Relaxed structures from a DFT study of Y on Hf's site in HfZrO4 (P-1)

They can include metastable forms and reference structures, such as a clean host or a free molecule. Learned potentials proposed many of the starting structures, and made any amorphous part.

A periodic cell (Hf11O48YZr12, charge -1), relaxed in r2SCAN:
72
Lattice="-6.0065 5.1987 -5.2178 -6.0416 -5.2094 -5.2139 -3.3502 0.0228 10.493" pbc="T T T"
O -8.517 -0.894 -6.973
Zr -10.252 0.214 -6.721
Hf -7.359 -2.404 -6.292
Hf -7.339 2.821 -6.295
O -9.068 1.755 -6.012
O -10.926 -1.281 -5.304
O -6.349 -3.981 -5.162
O -11.381 1.286 -5.061
O -6.263 1.304 -5.089
O -8.107 -1.767 -4.368
O -8.087 3.465 -4.397
Hf -9.835 -2.817 -4.109
Hf -9.817 2.397 -4.109
Zr -12.051 -0.22 -3.67
Zr -6.934 -0.21 -3.678
O -8.653 0.881 -3.408
O -10.467 -1.358 -2.695
O -5.309 3.842 -2.711
O -5.398 -1.275 -2.622
O -10.946 1.357 -2.469
O -5.831 1.377 -2.48
O -5.893 -3.889 -2.41
O -12.774 -0.885 -1.758
O -7.688 -0.883 -1.756
O -2.507 -0.868 -1.784
O -7.623 4.325 -1.772
Zr -14.501 0.245 -1.47
Zr -9.381 0.227 -1.479
Zr -4.248 0.223 -1.502
Hf -6.475 -2.379 -1.057
Hf -6.454 2.823 -1.067
O -8.207 -3.443 -0.781
O -8.174 1.747 -0.78
O -3.067 1.767 -0.803
O -10.037 -1.278 -0.081
O -4.893 -1.273 -0.069
O -5.374 1.279 0.137
O -10.488 1.284 0.159
O -7.22 -1.739 0.845
O -7.191 3.456 0.839
O -12.337 -1.761 0.863
Hf -8.949 -2.804 1.121
Hf -8.929 2.405 1.119
Zr -0.878 -0.207 1.523
Zr -11.161 -0.221 1.583
Zr -6.031 -0.212 1.553
O -7.793 -4.345 1.791
O -7.762 0.885 1.819
O -2.636 0.867 1.797
O -12.865 0.79 1.893
O -9.562 -1.346 2.536
O -4.443 -1.348 2.527
O -9.554 3.86 2.545
O -10.074 -3.815 2.754
O -10.063 1.378 2.782
O -4.936 1.365 2.751
O -6.754 -0.857 3.466
Zr -3.335 0.234 3.727
Zr -8.491 0.246 3.75
Hf -5.567 -2.368 4.165
Hf -5.566 2.825 4.168
O -7.254 -3.48 4.367
O -7.287 1.753 4.46
O -3.929 -1.258 5.124
O -9.215 -1.188 5.135
O -9.1 3.936 5.166
O -4.478 1.292 5.361
O -6.204 -1.695 6.029
Y -8.051 -2.762 6.379
Hf -8.034 2.409 6.367
Zr -5.114 -0.194 6.777
O -6.877 0.881 7.063

A periodic cell (Hf11O48YZr12, charge +1), relaxed in r2SCAN:
72
Lattice="-6.0065 5.1987 -5.2178 -6.0416 -5.2094 -5.2139 -3.3502 0.0228 10.493" pbc="T T T"
O -8.599 -0.753 -7.143
Zr -10.348 0.138 -6.557
Hf -7.421 -2.365 -6.334
Hf -7.384 2.796 -6.288
O -9.132 1.752 -6.08
O -6.368 -3.938 -5.177
O -10.958 -1.287 -5.242
O -6.278 1.293 -5.101
O -11.408 1.277 -5.004
O -8.168 -1.677 -4.454
O -8.111 3.469 -4.396
Hf -9.836 -2.811 -4.088
Y -4.758 -2.661 -4.096
Hf -9.831 2.414 -4.099
Zr -6.964 -0.181 -3.684
Zr -12.08 -0.214 -3.587
O -8.666 0.9 -3.403
O -10.486 -1.352 -2.669
O -5.253 3.888 -2.704
O -5.431 -1.232 -2.595
O -5.841 1.408 -2.477
O -5.707 -3.896 -2.42
O -10.933 1.392 -2.426
O -7.721 -0.931 -1.79
O -2.507 -0.84 -1.751
O -7.586 4.331 -1.791
O -12.808 -0.936 -1.725
Zr -9.364 0.223 -1.483
Zr -4.254 0.235 -1.479
Zr -14.553 0.152 -1.391
Hf -6.462 -2.358 -1.026
Hf -6.476 2.809 -1.042
O -8.155 1.733 -0.75
O -3.11 1.829 -0.83
O -8.13 -3.497 -0.708
O -10.026 -1.279 -0.071
O -4.899 -1.271 -0.046
O -10.437 1.289 0.162
O -5.371 1.283 0.17
O -13.055 0.628 0.524
O -7.234 -1.695 0.834
O -12.298 -1.821 0.911
O -7.218 3.502 0.853
Hf -8.923 -2.825 1.157
Hf -8.903 2.409 1.158
Zr -11.085 -0.255 1.471
Zr -0.871 -0.214 1.512
Zr -6.028 -0.212 1.581
O -2.57 0.936 1.829
O -7.742 0.899 1.876
O -7.742 -4.249 1.983
O -9.592 -1.339 2.521
O -4.411 -1.319 2.549
O -9.545 3.869 2.59
O -10.087 -3.821 2.783
O -4.911 1.348 2.779
O -10.104 1.362 2.757
O -6.786 -0.972 3.498
Zr -3.287 0.259 3.74
Zr -8.498 0.252 3.76
Hf -5.414 -2.305 4.203
Hf -5.567 2.789 4.189
O -7.278 1.714 4.489
O -7.088 -3.628 4.568
O -9.234 -1.197 5.123
O -3.894 -1.243 5.145
O -9.146 3.891 5.199
O -4.438 1.289 5.381
O -6.137 -1.771 6.105
Hf -8.034 2.397 6.385
Zr -5.122 -0.174 6.814
O -6.905 0.835 7.065

A periodic cell (Hf23O96YZr24, charge -1), relaxed in r2SCAN:
144
Lattice="4.2063 -10.4216 -5.2528 -4.2767 -10.3946 5.2606 -6.9153 -0.0147 -10.4522" pbc="T T T"
Zr -3.589 -10.642 -14.18
O -2.557 -9.118 -12.899
O -4.34 -11.317 -12.258
O -4.366 -6.116 -12.251
Zr -0.909 -10.215 -11.993
Hf -3.156 -12.815 -11.552
Hf -3.144 -7.605 -11.546
O -4.876 -13.887 -11.258
O -4.87 -8.683 -11.255
O -6.819 -16.826 -10.596
O -6.72 -11.689 -10.559
O -1.581 -11.71 -10.579
O -6.711 -6.495 -10.556
O -6.663 -1.305 -10.56
O -2.038 -9.143 -10.331
O -3.903 -12.159 -9.649
O -3.891 -6.959 -9.646
Hf -5.627 -13.232 -9.354
Hf -5.613 -8.036 -9.361
Hf -0.475 -8.034 -9.381
Hf -5.59 -2.829 -9.363
Y -5.646 -18.403 -9.345
Zr -7.882 -15.828 -8.909
Zr -2.707 -15.838 -8.948
Zr -7.846 -10.639 -8.921
Zr -2.704 -10.642 -8.943
Zr -7.832 -5.437 -8.919
Zr -2.686 -5.444 -8.94
O -4.462 -14.749 -8.652
O 0.691 -9.553 -8.683
O -4.429 -9.542 -8.658
O -4.42 -4.349 -8.662
O -1.119 -11.771 -7.965
O -1.099 -6.576 -7.961
O -6.351 -16.888 -7.851
O -6.249 -11.763 -7.946
O -6.243 -6.569 -7.95
O -6.227 -1.38 -7.94
O -1.616 -14.252 -7.722
O -6.771 -14.237 -7.706
O -6.728 -9.064 -7.727
O -1.607 -9.063 -7.724
O -6.729 -3.861 -7.711
O -3.455 -16.497 -7.024
O -8.57 -11.303 -7.011
O -3.423 -11.288 -7.018
O 1.708 -11.284 -7.035
O -8.555 -6.078 -7.008
O -3.397 -6.086 -7.021
Zr -0.026 -10.193 -6.753
Zr -5.188 -15.396 -6.731
Zr -5.159 -10.192 -6.736
Zr -5.133 -4.987 -6.738
Hf -2.285 -18.005 -6.322
Hf -7.401 -12.796 -6.292
Hf -2.261 -12.801 -6.311
Hf -7.367 -7.59 -6.309
Hf -2.238 -7.602 -6.312
O -9.058 -8.697 -6.115
O 1.141 -8.656 -6.058
O -4.005 -19.074 -6.029
O -9.12 -13.879 -6.004
O -3.977 -13.871 -6.025
O -3.953 -8.678 -6.029
O -3.937 -3.476 -6.02
O -0.716 -16.896 -5.351
O -5.837 -16.897 -5.3
O -5.819 -11.698 -5.33
O -0.69 -11.691 -5.344
O -5.728 -6.478 -5.348
O -0.673 -6.487 -5.342
O -6.3 -14.343 -5.094
O -1.168 -14.338 -5.11
O -6.275 -9.137 -5.103
O -1.157 -9.139 -5.11
O -6.265 -3.922 -5.098
O -1.13 -3.934 -5.112
O -3.028 -17.357 -4.416
O -8.128 -12.181 -4.382
O -3.009 -12.153 -4.409
O 2.121 -12.15 -4.435
O -2.984 -6.958 -4.406
O 2.127 -6.96 -4.424
O -8 -6.91 -4.446
O -2.967 -1.757 -4.4
Hf -4.732 -13.225 -4.128
Hf 0.401 -13.222 -4.146
Hf -4.719 -8.018 -4.134
Hf 0.414 -8.025 -4.142
Hf -4.694 -2.812 -4.126
Zr -1.838 -15.839 -3.705
Zr -6.95 -10.64 -3.672
Zr -1.819 -10.632 -3.702
Zr -1.802 -5.43 -3.705
O -3.568 -14.739 -3.422
O 1.561 -14.737 -3.448
O -8.656 -9.646 -3.362
O -3.551 -9.539 -3.425
O 1.574 -9.547 -3.445
O -3.535 -4.338 -3.424
O -0.257 -16.968 -2.742
O -5.349 -11.773 -2.702
O -0.238 -11.768 -2.727
O -5.342 -6.554 -2.711
O -0.229 -6.565 -2.728
O -0.765 -19.45 -2.524
O -5.869 -14.259 -2.473
O -0.744 -14.255 -2.492
O -0.727 -9.053 -2.492
O -5.851 -9.046 -2.48
O -0.717 -3.844 -2.493
O -2.565 -16.486 -1.79
O -2.537 -11.274 -1.777
O -2.52 -6.07 -1.778
O -7.645 -11.296 -1.726
Zr -4.284 -15.39 -1.497
Zr 0.836 -15.378 -1.518
Zr -4.273 -10.181 -1.502
Zr 0.863 -10.186 -1.52
Zr -4.249 -4.973 -1.497
Zr 0.865 -4.981 -1.512
Hf -1.393 -18.004 -1.079
Hf -1.372 -12.793 -1.073
Hf -1.356 -7.592 -1.077
Hf -1.332 -2.378 -1.077
Hf -6.491 -12.801 -1.05
O -3.095 -13.867 -0.79
O -3.085 -8.652 -0.806
O -3.058 -3.45 -0.795
O -4.929 -11.679 -0.083
O -0.385 -19.587 0.052
O -0.288 -14.298 0.134
O -5.404 -9.123 0.126
O -0.275 -9.124 0.121
O -0.253 -3.923 0.125
O -2.124 -12.147 0.822
O -2.112 -6.942 0.823
Hf -3.846 -13.21 1.116
Hf -3.834 -8.013 1.103
Zr -6.058 -10.616 1.55
O -2.692 -14.723 1.823
O -2.68 -9.551 1.775
O -4.481 -11.753 2.529
Zr -3.382 -10.159 3.729

A periodic cell (Hf23O96YZr24, charge +1), relaxed in r2SCAN:
144
Lattice="4.2063 -10.4216 -5.2528 -4.2767 -10.3946 5.2606 -6.9153 -0.0147 -10.4522" pbc="T T T"
Zr -3.593 -10.653 -14.199
O -2.372 -9.132 -12.933
O -4.305 -11.309 -12.267
O -4.386 -6.119 -12.257
Zr -1.001 -10.291 -11.857
Hf -3.189 -12.844 -11.548
Hf -3.147 -7.586 -11.541
O -4.882 -13.912 -11.261
O -4.837 -8.702 -11.259
O -6.816 -16.839 -10.6
O -6.72 -11.697 -10.563
O -6.713 -6.511 -10.556
O -6.707 -1.357 -10.564
O -1.617 -11.72 -10.544
O -2.058 -9.157 -10.31
O -3.886 -6.952 -9.66
O -3.918 -12.174 -9.645
Hf -5.646 -13.23 -9.356
Hf -5.609 -8.031 -9.38
Hf -0.487 -8.024 -9.389
Hf -5.591 -2.845 -9.369
Y -5.695 -18.284 -9.342
Zr -7.923 -15.804 -8.916
Zr -2.71 -15.825 -8.932
Zr -2.725 -10.654 -8.911
Zr -7.854 -10.631 -8.915
Zr -7.84 -5.453 -8.924
Zr -2.679 -5.436 -8.947
O -4.481 -14.773 -8.671
O -4.431 -9.54 -8.663
O 0.676 -9.55 -8.709
O -4.421 -4.354 -8.673
O -1.122 -11.787 -7.961
O -1.099 -6.576 -7.974
O -6.214 -6.538 -7.951
O -6.182 -1.35 -7.953
O -6.264 -11.747 -7.95
O -6.386 -16.864 -7.842
O -1.618 -14.269 -7.722
O -6.779 -14.231 -7.722
O -1.607 -9.064 -7.724
O -6.716 -9.026 -7.725
O -6.735 -3.851 -7.716
O 1.687 -11.313 -7.072
O -3.456 -16.484 -7.021
O -8.599 -11.35 -7.034
O -3.42 -11.288 -7.009
O -8.583 -6.191 -6.993
O -3.378 -6.056 -7.019
Zr -5.138 -10.18 -6.761
Zr -0.036 -10.2 -6.762
Zr -5.103 -4.951 -6.755
Zr -5.19 -15.391 -6.737
Hf -2.301 -18.019 -6.343
Hf -7.416 -12.822 -6.306
Hf -2.249 -12.813 -6.307
Hf -2.225 -7.594 -6.32
Hf -7.214 -7.524 -6.305
O -4.059 -19.079 -6.135
O 1.141 -8.676 -6.061
O -3.963 -3.402 -6.066
O -9.129 -13.89 -6.001
O -3.98 -13.865 -6.04
O -3.944 -8.655 -6.047
O -8.88 -8.858 -5.924
O -0.724 -16.907 -5.357
O -5.702 -6.453 -5.356
O -5.839 -16.902 -5.309
O -5.817 -11.692 -5.348
O -0.687 -11.694 -5.341
O -0.662 -6.469 -5.348
O -6.296 -14.346 -5.109
O -1.178 -14.345 -5.11
O -6.22 -9.126 -5.13
O -1.155 -9.134 -5.111
O -6.256 -3.917 -5.097
O -1.169 -3.896 -5.145
O -8.828 -9.787 -4.755
O -3.022 -1.683 -4.493
O -3.042 -17.382 -4.444
O -8.102 -12.219 -4.369
O -3.011 -12.153 -4.415
O 2.104 -12.147 -4.436
O -7.94 -6.986 -4.398
O 2.127 -6.954 -4.443
O -2.971 -6.947 -4.416
Hf -4.716 -13.245 -4.144
Hf 0.391 -13.234 -4.139
Hf -4.683 -8.005 -4.131
Hf 0.416 -8.024 -4.145
Hf -4.69 -2.821 -4.117
Zr -6.869 -10.667 -3.808
Zr -1.848 -15.858 -3.72
Zr -1.812 -10.635 -3.709
Zr -1.794 -5.417 -3.72
O -3.576 -14.753 -3.438
O 1.573 -14.744 -3.426
O -3.546 -9.525 -3.424
O 1.613 -9.523 -3.434
O -3.529 -4.321 -3.436
O -5.379 -11.756 -2.751
O -0.266 -16.979 -2.747
O -0.235 -11.769 -2.727
O -5.344 -6.565 -2.712
O -0.23 -6.561 -2.735
O -0.771 -19.473 -2.528
O -0.748 -14.261 -2.499
O -5.875 -14.233 -2.489
O -5.895 -9.063 -2.528
O -0.71 -9.06 -2.497
O -0.733 -3.836 -2.511
O -7.729 -11.169 -1.918
O -2.581 -16.492 -1.808
O -2.558 -11.287 -1.805
O -2.529 -6.085 -1.8
Zr -4.295 -15.376 -1.504
Zr 0.817 -15.388 -1.529
Zr -4.273 -10.172 -1.519
Zr 0.87 -10.191 -1.521
Zr -4.255 -4.997 -1.497
Zr 0.843 -4.985 -1.515
Hf -1.418 -18.014 -1.099
Hf -1.378 -12.784 -1.082
Hf -6.53 -12.744 -1.109
Hf -1.36 -7.595 -1.086
Hf -1.37 -2.406 -1.084
O -3.096 -13.869 -0.792
O -3.066 -8.693 -0.775
O -3.07 -3.475 -0.781
O -4.96 -11.666 -0.12
O -0.362 -19.574 0.032
O -0.302 -14.301 0.122
O -5.41 -9.117 0.107
O -0.26 -9.128 0.115
O -0.265 -3.949 0.12
O -2.16 -12.094 0.792
O -2.128 -6.924 0.798
Hf -3.867 -13.198 1.085
Hf -3.834 -8.018 1.107
Zr -6.075 -10.599 1.532
O -2.71 -14.696 1.821
O -2.623 -9.455 1.911
O -4.478 -11.738 2.519
Zr -3.424 -10.262 3.754

A periodic cell (Hf11O48YZr12, charge +1), relaxed in HSE06:
72
Lattice="-6.0065 5.1987 -5.2178 -6.0416 -5.2094 -5.2139 -3.3502 0.0228 10.493" pbc="T T T"
O -8.617 -0.744 -7.166
Zr -10.349 0.137 -6.558
Hf -7.422 -2.365 -6.335
Hf -7.387 2.797 -6.291
O -9.135 1.738 -6.071
O -6.355 -3.941 -5.177
O -10.961 -1.28 -5.247
O -6.275 1.287 -5.098
O -11.404 1.267 -5.001
O -8.169 -1.657 -4.469
O -8.11 3.487 -4.406
Hf -9.832 -2.813 -4.086
Y -4.762 -2.655 -4.099
Hf -9.827 2.414 -4.098
Zr -6.963 -0.181 -3.682
Zr -12.084 -0.213 -3.581
O -8.645 0.911 -3.385
O -10.5 -1.342 -2.671
O -5.273 3.892 -2.703
O -5.438 -1.226 -2.601
O -5.828 1.395 -2.472
O -5.691 -3.902 -2.423
O -10.919 1.381 -2.422
O -7.734 -0.938 -1.812
O -2.523 -0.847 -1.768
O -7.605 4.323 -1.811
O -12.824 -0.938 -1.734
Zr -9.361 0.223 -1.486
Zr -4.253 0.231 -1.486
Zr -14.556 0.154 -1.397
Hf -6.467 -2.357 -1.03
Hf -6.476 2.813 -1.047
O -3.109 1.813 -0.823
O -8.131 -3.517 -0.699
O -8.151 1.714 -0.74
O -10.03 -1.269 -0.076
O -4.905 -1.265 -0.052
O -10.432 1.278 0.165
O -5.366 1.272 0.172
O -13.049 0.659 0.557
O -7.237 -1.676 0.822
O -7.218 3.521 0.846
O -12.284 -1.824 0.906
Hf -8.921 -2.831 1.158
Hf -8.901 2.405 1.159
Zr -11.089 -0.258 1.468
Zr -0.868 -0.211 1.516
Zr -6.033 -0.214 1.583
O -2.548 0.948 1.846
O -7.723 0.908 1.895
O -7.722 -4.236 2.007
O -9.609 -1.333 2.518
O -4.428 -1.309 2.543
O -9.558 3.881 2.588
O -10.075 -3.835 2.783
O -4.896 1.34 2.778
O -10.088 1.355 2.758
O -6.801 -0.974 3.481
Zr -3.286 0.254 3.734
Zr -8.495 0.25 3.758
Hf -5.427 -2.306 4.201
Hf -5.568 2.788 4.188
O -7.282 1.7 4.496
O -7.079 -3.669 4.618
O -9.231 -1.192 5.12
O -3.903 -1.243 5.136
O -9.147 3.905 5.196
O -4.433 1.276 5.38
O -6.148 -1.751 6.099
Hf -8.03 2.395 6.387
Zr -5.13 -0.175 6.817
O -6.889 0.845 7.084

A periodic cell (Hf11O48YZr12, charge -1), relaxed in HSE06:
72
Lattice="-6.0065 5.1987 -5.2178 -6.0416 -5.2094 -5.2139 -3.3502 0.0228 10.493" pbc="T T T"
O -8.53 -0.899 -6.987
Zr -10.25 0.212 -6.726
Hf -7.358 -2.406 -6.289
Hf -7.34 2.823 -6.294
O -9.071 1.74 -6.009
O -10.927 -1.271 -5.308
O -6.341 -3.989 -5.155
O -11.379 1.275 -5.059
O -6.261 1.295 -5.086
O -8.104 -1.754 -4.371
O -8.084 3.478 -4.401
Hf -9.834 -2.819 -4.109
Hf -9.816 2.393 -4.11
Zr -12.052 -0.218 -3.669
Zr -6.932 -0.211 -3.678
O -8.637 0.882 -3.391
O -10.479 -1.346 -2.698
O -5.322 3.854 -2.714
O -5.406 -1.267 -2.629
O -10.933 1.346 -2.464
O -5.82 1.367 -2.477
O -5.876 -3.897 -2.415
O -12.787 -0.883 -1.772
O -7.7 -0.884 -1.773
O -2.524 -0.872 -1.802
O -7.636 4.323 -1.789
Zr -14.497 0.246 -1.468
Zr -9.379 0.224 -1.479
Zr -4.248 0.22 -1.504
Hf -6.474 -2.379 -1.06
Hf -6.455 2.825 -1.066
O -8.209 -3.457 -0.777
O -8.177 1.733 -0.776
O -3.07 1.751 -0.799
O -10.04 -1.268 -0.082
O -4.895 -1.265 -0.071
O -5.372 1.269 0.139
O -10.486 1.275 0.162
O -7.216 -1.727 0.84
O -7.187 3.468 0.836
O -12.334 -1.749 0.86
Hf -8.947 -2.806 1.122
Hf -8.927 2.405 1.119
Zr -0.88 -0.204 1.522
Zr -11.167 -0.218 1.585
Zr -6.033 -0.21 1.554
O -7.778 -4.345 1.808
O -7.749 0.887 1.836
O -2.622 0.868 1.814
O -12.853 0.794 1.905
O -9.575 -1.334 2.534
O -4.457 -1.338 2.525
O -9.567 3.873 2.543
O -10.062 -3.827 2.757
O -10.052 1.367 2.784
O -4.924 1.353 2.755
O -6.768 -0.856 3.45
Zr -3.332 0.23 3.727
Zr -8.491 0.245 3.751
Hf -5.573 -2.367 4.168
Hf -5.567 2.827 4.168
O -7.266 -3.484 4.371
O -7.291 1.741 4.463
O -9.212 -1.181 5.134
O -3.932 -1.25 5.121
O -9.103 3.946 5.162
O -4.476 1.282 5.363
O -6.205 -1.679 6.029
Y -8.048 -2.761 6.378
Hf -8.035 2.408 6.367
Zr -5.118 -0.193 6.778
O -6.864 0.883 7.08

A periodic cell (Hf11O48YZr12, net moment 1 μB), relaxed in HSE06:
72
Lattice="-6.0065 5.1987 -5.2178 -6.0416 -5.2094 -5.2139 -3.3502 0.0228 10.493" pbc="T T T"
O -8.532 -0.89 -6.991
Zr -10.263 0.196 -6.733
Hf -7.371 -2.401 -6.286
Hf -7.371 2.794 -6.292
O -9.094 1.734 -6.018
O -10.934 -1.267 -5.308
O -6.281 -3.994 -5.185
O -11.389 1.274 -5.053
O -6.264 1.275 -5.092
O -8.107 -1.751 -4.375
O -8.088 3.477 -4.403
Hf -9.843 -2.809 -4.108
Hf -9.812 2.393 -4.114
Zr -12.061 -0.187 -3.661
Zr -6.94 -0.211 -3.673
O -8.64 0.881 -3.392
O -10.514 -1.337 -2.688
O -5.324 3.855 -2.723
O -5.408 -1.263 -2.615
O -10.922 1.377 -2.467
O -5.822 1.373 -2.47
O -5.874 -3.89 -2.415
O -7.703 -0.884 -1.769
O -2.525 -0.879 -1.811
O -7.623 4.332 -1.784
O -12.781 -0.775 -1.679
Zr -14.605 0.15 -1.511
Zr -9.374 0.22 -1.483
Zr -4.249 0.223 -1.497
Hf -6.457 2.825 -1.059
Hf -6.473 -2.373 -1.05
O -8.205 -3.44 -0.767
O -8.182 1.741 -0.762
O -3.071 1.749 -0.794
O -10.041 -1.26 -0.076
O -4.894 -1.262 -0.061
O -5.375 1.269 0.144
O -10.495 1.289 0.154
O -7.214 -1.725 0.847
O -12.329 -1.774 0.875
O -7.174 3.463 0.884
Hf -8.952 -2.794 1.124
Hf -8.905 2.384 1.131
Zr -0.881 -0.202 1.523
Zr -11.169 -0.225 1.582
Zr -6.029 -0.213 1.554
O -7.807 -4.348 1.822
O -7.744 0.866 1.848
O -2.605 0.89 1.813
O -12.866 0.783 1.864
O -9.576 -1.338 2.545
O -4.426 -1.311 2.531
O -9.573 3.868 2.547
O -10.088 -3.828 2.752
O -10.049 1.361 2.781
O -4.922 1.357 2.757
O -6.781 -0.935 3.464
Zr -3.303 0.266 3.72
Zr -8.498 0.229 3.756
Hf -5.43 -2.304 4.159
Hf -5.57 2.827 4.181
O -7.201 -3.506 4.329
O -7.299 1.751 4.438
O -9.196 -1.206 5.141
O -3.896 -1.226 5.132
O -9.127 3.919 5.156
O -4.484 1.296 5.354
O -6.192 -1.686 6.004
Y -8.045 -2.739 6.426
Hf -8.04 2.404 6.366
Zr -5.148 -0.181 6.769
O -6.886 0.867 7.067

A periodic cell (Hf11O48YZr12, charge +1), relaxed in DD-RSH-CAM:
72
Lattice="-6.0065 5.1987 -5.2178 -6.0416 -5.2094 -5.2139 -3.3502 0.0228 10.493" pbc="T T T"
O -8.628 -0.756 -7.183
Zr -10.346 0.134 -6.553
Hf -7.425 -2.366 -6.337
Hf -7.389 2.795 -6.289
O -9.12 1.715 -6.045
O -10.97 -1.284 -5.256
O -6.343 -3.942 -5.175
O -6.263 1.288 -5.089
O -11.39 1.263 -4.992
O -8.18 -1.639 -4.487
O -8.118 3.506 -4.423
Hf -9.827 -2.814 -4.085
Y -4.764 -2.651 -4.102
Hf -9.825 2.414 -4.097
Zr -6.971 -0.179 -3.683
Zr -12.087 -0.213 -3.581
O -8.628 0.93 -3.36
O -10.515 -1.338 -2.679
O -5.288 3.897 -2.707
O -5.452 -1.219 -2.609
O -5.814 1.393 -2.464
O -5.674 -3.9 -2.414
O -10.905 1.377 -2.415
O -7.75 -0.953 -1.831
O -2.543 -0.874 -1.795
O -7.619 4.306 -1.829
O -12.835 -0.947 -1.746
Zr -9.358 0.225 -1.483
Zr -4.251 0.23 -1.486
Zr -14.556 0.153 -1.399
Hf -6.473 -2.357 -1.032
Hf -6.481 2.811 -1.047
O -3.093 1.789 -0.801
O -8.12 -3.536 -0.681
O -8.139 1.695 -0.719
O -10.042 -1.267 -0.082
O -4.916 -1.27 -0.06
O -10.423 1.281 0.172
O -5.353 1.271 0.18
O -13.032 0.677 0.584
O -7.247 -1.662 0.804
O -7.226 3.537 0.832
O -12.291 -1.814 0.887
Hf -8.917 -2.832 1.159
Hf -8.897 2.406 1.16
Zr -11.09 -0.261 1.462
Zr -0.873 -0.212 1.516
Zr -6.037 -0.213 1.58
O -7.712 0.922 1.912
O -2.534 0.963 1.868
O -7.711 -4.225 2.025
O -9.622 -1.334 2.51
O -4.443 -1.308 2.536
O -9.571 3.888 2.582
O -10.064 -3.84 2.787
O -4.881 1.336 2.785
O -10.072 1.354 2.765
O -6.81 -0.98 3.457
Zr -3.282 0.252 3.737
Zr -8.49 0.25 3.757
Hf -5.434 -2.305 4.197
Hf -5.574 2.786 4.187
O -7.274 1.683 4.512
O -7.074 -3.682 4.628
O -9.243 -1.192 5.112
O -3.912 -1.247 5.128
O -9.156 3.907 5.191
O -4.422 1.277 5.386
O -6.171 -1.714 6.064
Hf -8.026 2.396 6.389
Zr -5.134 -0.173 6.816
O -6.873 0.868 7.109

A periodic cell (Hf11O48YZr12, charge -1), relaxed in DD-RSH-CAM:
72
Lattice="-6.0065 5.1987 -5.2178 -6.0416 -5.2094 -5.2139 -3.3502 0.0228 10.493" pbc="T T T"
O -8.548 -0.93 -7.013
Zr -10.243 0.211 -6.725
Hf -7.361 -2.408 -6.287
Hf -7.346 2.823 -6.295
O -9.056 1.715 -5.983
O -10.939 -1.274 -5.318
O -6.328 -3.987 -5.148
O -6.25 1.297 -5.077
O -11.366 1.277 -5.049
O -8.121 -1.731 -4.395
O -8.099 3.502 -4.426
Hf -9.83 -2.82 -4.108
Hf -9.811 2.393 -4.109
Zr -12.058 -0.219 -3.669
Zr -6.938 -0.212 -3.678
O -8.618 0.907 -3.365
O -10.495 -1.343 -2.706
O -5.337 3.858 -2.725
O -5.42 -1.262 -2.636
O -10.917 1.343 -2.455
O -5.803 1.366 -2.468
O -5.86 -3.901 -2.405
O -12.804 -0.908 -1.796
O -7.717 -0.908 -1.797
O -2.543 -0.898 -1.827
O -7.652 4.3 -1.815
Zr -14.49 0.247 -1.466
Zr -9.371 0.224 -1.477
Zr -4.245 0.219 -1.505
Hf -6.478 -2.379 -1.062
Hf -6.46 2.826 -1.068
O -8.194 -3.481 -0.753
O -8.162 1.71 -0.752
O -3.057 1.725 -0.774
O -10.052 -1.271 -0.092
O -4.907 -1.268 -0.08
O -5.36 1.271 0.149
O -10.473 1.278 0.173
O -12.35 -1.724 0.835
O -7.231 -1.703 0.815
O -7.202 3.493 0.81
Hf -8.942 -2.807 1.123
Hf -8.922 2.406 1.119
Zr -0.886 -0.203 1.52
Zr -11.174 -0.219 1.585
Zr -6.039 -0.211 1.553
O -7.76 -4.321 1.833
O -2.604 0.893 1.839
O -12.833 0.82 1.932
O -7.731 0.912 1.861
O -9.592 -1.331 2.525
O -4.473 -1.335 2.516
O -9.584 3.876 2.533
O -10.046 -3.83 2.765
O -4.908 1.349 2.765
O -10.035 1.364 2.793
O -6.786 -0.88 3.424
Zr -3.326 0.229 3.729
Zr -8.485 0.244 3.752
Hf -5.579 -2.367 4.167
Hf -5.572 2.827 4.167
O -7.25 -3.508 4.397
O -7.277 1.717 4.487
O -3.944 -1.254 5.111
O -9.224 -1.181 5.125
O -9.117 3.943 5.151
O -4.464 1.285 5.373
O -6.223 -1.649 6.002
Y -8.043 -2.76 6.38
Hf -8.032 2.408 6.366
Zr -5.125 -0.192 6.777
O -6.848 0.91 7.105
